Relaxed structures: Fm-3m TiN(100) on F-43m Li2AgSb(110)

10 cells of TiN(100) on 3 of Li2AgSb(110), with [01-3] along [001]; the film is strained by +4.3% and −1.6% in the plane and −0.3% along its normal. The learned potential PET-MAD placed the film on the substrate, for up to three pairs of terminations. DFT then relaxed up to 6 Å on each side of the interface, with the rest of the substrate held and the rest of the film rigid, and the same atoms of each slab alone.

The interface (30 Ag, 60 Li, 60 N, 30 Sb and 60 Ti atoms), relaxed in r2SCAN+rVV10:
240
Lattice="0 6.583 0 -13.9647 0 0 0 0 48" pbc="T T F"
Sb -9.309 4.939 6.833
Sb -4.654 4.939 6.833
Sb 0.001 4.939 6.833
Li -11.636 3.525 6.931
Li -6.981 3.525 6.931
Li -2.326 3.525 6.931
Li -13.962 1.508 7.165
Li -9.307 1.508 7.165
Li -4.652 1.508 7.165
Ag -11.635 6.361 7.264
Ag -6.98 6.361 7.264
Ag -2.325 6.361 7.264
Sb -11.639 1.697 9.252
Sb -6.984 1.697 9.252
Sb -2.329 1.697 9.252
Ag -9.31 3.368 9.261
Ag -4.655 3.368 9.261
Ag -0.001 3.368 9.261
Li -13.961 6.456 9.283
Li -9.306 6.456 9.283
Li -4.651 6.456 9.283
Li -11.637 4.828 9.421
Li -6.982 4.828 9.421
Li -2.327 4.828 9.421
Ag -11.637 0 11.621
Ag -6.982 0 11.621
Ag -2.327 0 11.621
Li -9.31 1.646 11.621
Li -4.655 1.646 11.621
Li 0 1.646 11.621
Li -11.637 3.292 11.621
Li -6.982 3.292 11.621
Li -2.327 3.292 11.621
Sb -9.31 4.937 11.621
Sb -4.655 4.937 11.621
Sb 0 4.937 11.621
Li -9.31 0 13.949
Li -4.655 0 13.949
Li 0 0 13.949
Sb -11.637 1.646 13.949
Sb -6.982 1.646 13.949
Sb -2.327 1.646 13.949
Ag -9.31 3.292 13.949
Ag -4.655 3.292 13.949
Ag 0 3.292 13.949
Li -11.637 4.937 13.949
Li -6.982 4.937 13.949
Li -2.327 4.937 13.949
Ag -11.637 0 16.276
Ag -6.982 0 16.276
Ag -2.327 0 16.276
Li -9.31 1.646 16.276
Li -4.655 1.646 16.276
Li 0 1.646 16.276
Li -11.637 3.292 16.276
Li -6.982 3.292 16.276
Li -2.327 3.292 16.276
Sb -9.31 4.937 16.276
Sb -4.655 4.937 16.276
Sb 0 4.937 16.276
Li -9.31 0 18.604
Li -4.655 0 18.604
Li 0 0 18.604
Sb -11.637 1.646 18.604
Sb -6.982 1.646 18.604
Sb -2.327 1.646 18.604
Ag -9.31 3.292 18.604
Ag -4.655 3.292 18.604
Ag 0 3.292 18.604
Li -11.637 4.937 18.604
Li -6.982 4.937 18.604
Li -2.327 4.937 18.604
Ag -11.637 0 20.931
Ag -6.982 0 20.931
Ag -2.327 0 20.931
Li -9.31 1.646 20.931
Li -4.655 1.646 20.931
Li 0 1.646 20.931
Li -11.637 3.292 20.931
Li -6.982 3.292 20.931
Li -2.327 3.292 20.931
Sb -9.31 4.937 20.931
Sb -4.655 4.937 20.931
Sb 0 4.937 20.931
Li -9.31 0 23.258
Li -4.655 0 23.258
Li 0 0 23.258
Sb -11.637 1.646 23.258
Sb -6.982 1.646 23.258
Sb -2.327 1.646 23.258
Ag -9.31 3.292 23.258
Ag -4.655 3.292 23.258
Ag 0 3.292 23.258
Li -11.637 4.937 23.258
Li -6.982 4.937 23.258
Li -2.327 4.937 23.258
Li -0.098 1.74 25.446
Ag -11.74 0.039 25.514
Li -11.524 3.142 25.514
Ag -6.954 6.517 25.489
Ag -2.287 6.5 25.538
Li -7 3.327 25.633
Sb -13.944 4.846 25.64
Sb -9.351 4.999 25.574
Li -9.275 1.387 25.715
Li -4.649 1.461 25.69
Li -2.422 3.373 25.713
Sb -4.665 4.96 25.658
Li -11.672 4.8 27.509
Li -13.903 0.205 27.64
Ag -9.282 3.262 27.726
Sb -7.105 1.534 27.826
Sb -2.363 1.59 27.841
Ag -4.663 3.174 27.808
Sb -11.513 1.571 27.891
Ag -13.952 3.111 27.886
Li -2.459 5.298 28.422
Li -4.914 0.243 28.523
Li -9.291 6.044 28.468
Li -6.817 4.338 28.554
N -2.399 5.495 30.547
N -5.186 0.279 30.577
N -13.581 4.216 30.621
N -6.643 4.25 30.569
N -9.425 5.602 30.557
N -12.235 0.246 30.724
Ti -3.067 0.941 30.695
Ti -10.208 0.977 30.741
N -8.069 1.627 30.729
N -0.983 1.563 30.727
Ti -12.887 2.233 30.73
Ti -5.9 2.261 30.668
N -10.818 2.941 30.716
N -3.796 2.897 30.678
Ti -1.684 3.507 30.74
Ti -8.726 3.564 30.721
Ti -4.503 4.843 30.72
Ti -7.336 6.297 30.722
Ti -11.523 4.877 30.787
Ti -0.304 6.181 30.8
Ti -5.198 0.29 32.712
N -3.119 0.919 32.735
N -5.917 2.262 32.713
N -8.709 3.595 32.725
N -1.725 3.562 32.739
Ti -6.613 4.236 32.709
N -4.524 4.879 32.707
Ti -2.444 5.531 32.736
Ti -9.397 5.571 32.736
N -7.306 6.212 32.724
Ti -12.203 0.292 32.797
N -10.116 0.94 32.756
Ti -8.026 1.608 32.764
Ti -1.035 1.58 32.784
N -12.899 2.248 32.758
Ti -10.787 2.909 32.786
Ti -3.821 2.888 32.75
Ti -13.604 4.194 32.782
N -11.503 4.887 32.751
N -0.331 6.182 32.756
Ti -10.107 0.938 34.839
Ti -3.135 0.932 34.83
Ti -5.91 2.249 34.826
Ti -12.897 2.252 34.846
Ti -8.692 3.576 34.832
Ti -1.725 3.561 34.83
Ti -11.502 4.882 34.843
Ti -4.527 4.885 34.819
Ti -7.309 6.213 34.815
Ti -0.339 6.197 34.84
N -12.199 0.274 34.887
N -5.219 0.275 34.851
N -8.007 1.601 34.873
N -1.033 1.588 34.883
N -10.8 2.914 34.882
N -3.821 2.91 34.865
N -13.599 4.224 34.878
N -6.613 4.229 34.85
N -9.405 5.546 34.862
N -2.429 5.538 34.859
N -10.103 0.935 36.937
N -3.12 0.935 36.937
N -12.896 2.251 36.937
N -5.913 2.251 36.937
N -8.706 3.568 36.937
N -1.724 3.568 36.937
N -11.499 4.884 36.937
N -4.517 4.884 36.937
N -7.31 6.201 36.937
N -0.328 6.201 36.937
Ti -12.201 0.278 36.965
Ti -5.219 0.278 36.965
Ti -8.012 1.594 36.965
Ti -1.03 1.594 36.965
Ti -10.805 2.911 36.965
Ti -3.822 2.911 36.965
Ti -13.598 4.227 36.965
Ti -6.615 4.227 36.965
Ti -9.408 5.544 36.965
Ti -2.426 5.544 36.965
Ti -10.104 0.935 39.037
Ti -3.121 0.935 39.037
Ti -12.897 2.252 39.037
Ti -5.914 2.252 39.037
Ti -8.707 3.568 39.037
Ti -1.725 3.568 39.037
Ti -11.5 4.885 39.037
Ti -4.518 4.885 39.037
Ti -7.311 6.202 39.037
Ti -0.329 6.202 39.037
N -12.197 0.276 39.057
N -5.214 0.276 39.057
N -8.007 1.593 39.057
N -1.025 1.593 39.057
N -10.8 2.909 39.057
N -3.818 2.909 39.057
N -13.593 4.226 39.057
N -6.611 4.226 39.057
N -9.404 5.542 39.057
N -2.421 5.542 39.057
Ti -12.197 0.276 41.026
Ti -5.215 0.276 41.026
Ti -8.008 1.593 41.026
Ti -1.026 1.593 41.026
Ti -10.801 2.91 41.026
Ti -3.818 2.91 41.026
Ti -13.594 4.226 41.026
Ti -6.611 4.226 41.026
Ti -9.404 5.543 41.026
Ti -2.422 5.543 41.026
N -10.1 0.936 41.195
N -3.118 0.936 41.195
N -12.893 2.252 41.195
N -5.911 2.252 41.195
N -8.704 3.569 41.195
N -1.722 3.569 41.195
N -11.497 4.886 41.195
N -4.515 4.886 41.195
N -7.308 6.202 41.195
N -0.325 6.202 41.195

The strained slab of Fm-3m TiN(100) alone (60 N and 60 Ti atoms), relaxed in r2SCAN+rVV10:
120
Lattice="0 6.583 0 -13.9647 0 0 0 0 24" pbc="T T F"
N -12.196 0.267 6.71
N -5.213 0.267 6.71
N -8.007 1.583 6.71
N -1.024 1.583 6.71
N -10.8 2.9 6.71
N -3.817 2.9 6.71
N -13.593 4.216 6.71
N -6.61 4.216 6.71
N -9.403 5.533 6.71
N -2.421 5.533 6.71
Ti -10.101 0.925 6.875
Ti -3.12 0.925 6.875
Ti -12.894 2.241 6.875
Ti -5.911 2.242 6.875
Ti -8.704 3.558 6.875
Ti -1.722 3.558 6.875
Ti -11.498 4.875 6.875
Ti -4.515 4.875 6.875
Ti -7.309 6.191 6.875
Ti -0.327 6.191 6.875
N -10.101 0.925 8.839
N -3.119 0.925 8.839
N -12.894 2.242 8.839
N -5.912 2.242 8.839
N -8.705 3.558 8.839
N -1.722 3.558 8.839
N -11.498 4.875 8.839
N -4.515 4.875 8.839
N -7.308 6.192 8.839
N -0.326 6.191 8.839
Ti -12.196 0.267 8.871
Ti -5.213 0.267 8.871
Ti -8.006 1.583 8.871
Ti -1.024 1.583 8.871
Ti -10.799 2.9 8.87
Ti -3.817 2.9 8.871
Ti -13.592 4.216 8.871
Ti -6.61 4.216 8.871
Ti -9.403 5.533 8.871
Ti -2.42 5.533 8.871
Ti -10.1 0.925 10.924
Ti -3.119 0.925 10.924
Ti -12.893 2.241 10.924
Ti -5.912 2.242 10.924
Ti -8.704 3.558 10.924
Ti -1.721 3.558 10.924
Ti -11.498 4.875 10.924
Ti -4.514 4.874 10.924
Ti -7.307 6.191 10.924
Ti -0.326 6.192 10.924
N -12.195 0.267 10.975
N -5.213 0.267 10.975
N -8.006 1.583 10.975
N -1.024 1.583 10.975
N -10.799 2.9 10.975
N -3.817 2.9 10.975
N -13.592 4.216 10.975
N -6.609 4.217 10.975
N -9.402 5.533 10.975
N -2.42 5.533 10.975
N -10.099 0.925 13.039
N -3.116 0.925 13.039
N -12.892 2.241 13.039
N -5.909 2.241 13.039
N -8.702 3.558 13.039
N -1.72 3.558 13.039
N -11.495 4.874 13.039
N -4.513 4.874 13.039
N -7.306 6.191 13.039
N -0.323 6.191 13.039
Ti -12.197 0.268 13.066
Ti -5.215 0.268 13.066
Ti -8.008 1.584 13.066
Ti -1.025 1.584 13.066
Ti -10.801 2.901 13.066
Ti -3.818 2.901 13.066
Ti -13.594 4.217 13.066
Ti -6.611 4.217 13.066
Ti -9.404 5.534 13.066
Ti -2.422 5.534 13.066
Ti -10.1 0.925 15.139
Ti -3.117 0.925 15.139
Ti -12.893 2.242 15.139
Ti -5.91 2.242 15.139
Ti -8.703 3.558 15.139
Ti -1.721 3.558 15.139
Ti -11.496 4.875 15.139
Ti -4.514 4.875 15.139
Ti -7.307 6.192 15.139
Ti -0.324 6.192 15.139
N -12.193 0.266 15.159
N -5.21 0.266 15.159
N -8.003 1.583 15.159
N -1.021 1.583 15.159
N -10.796 2.899 15.159
N -3.814 2.899 15.159
N -13.589 4.216 15.159
N -6.607 4.216 15.159
N -9.4 5.532 15.159
N -2.417 5.532 15.159
Ti -12.193 0.266 17.128
Ti -5.211 0.266 17.128
Ti -8.004 1.583 17.128
Ti -1.021 1.583 17.128
Ti -10.797 2.9 17.128
Ti -3.814 2.9 17.128
Ti -13.59 4.216 17.128
Ti -6.607 4.216 17.128
Ti -9.4 5.533 17.128
Ti -2.418 5.533 17.128
N -10.096 0.926 17.297
N -3.114 0.926 17.297
N -12.889 2.243 17.297
N -5.907 2.243 17.297
N -8.7 3.559 17.297
N -1.718 3.559 17.297
N -11.493 4.876 17.297
N -4.511 4.876 17.297
N -7.303 6.192 17.297
N -0.321 6.192 17.297
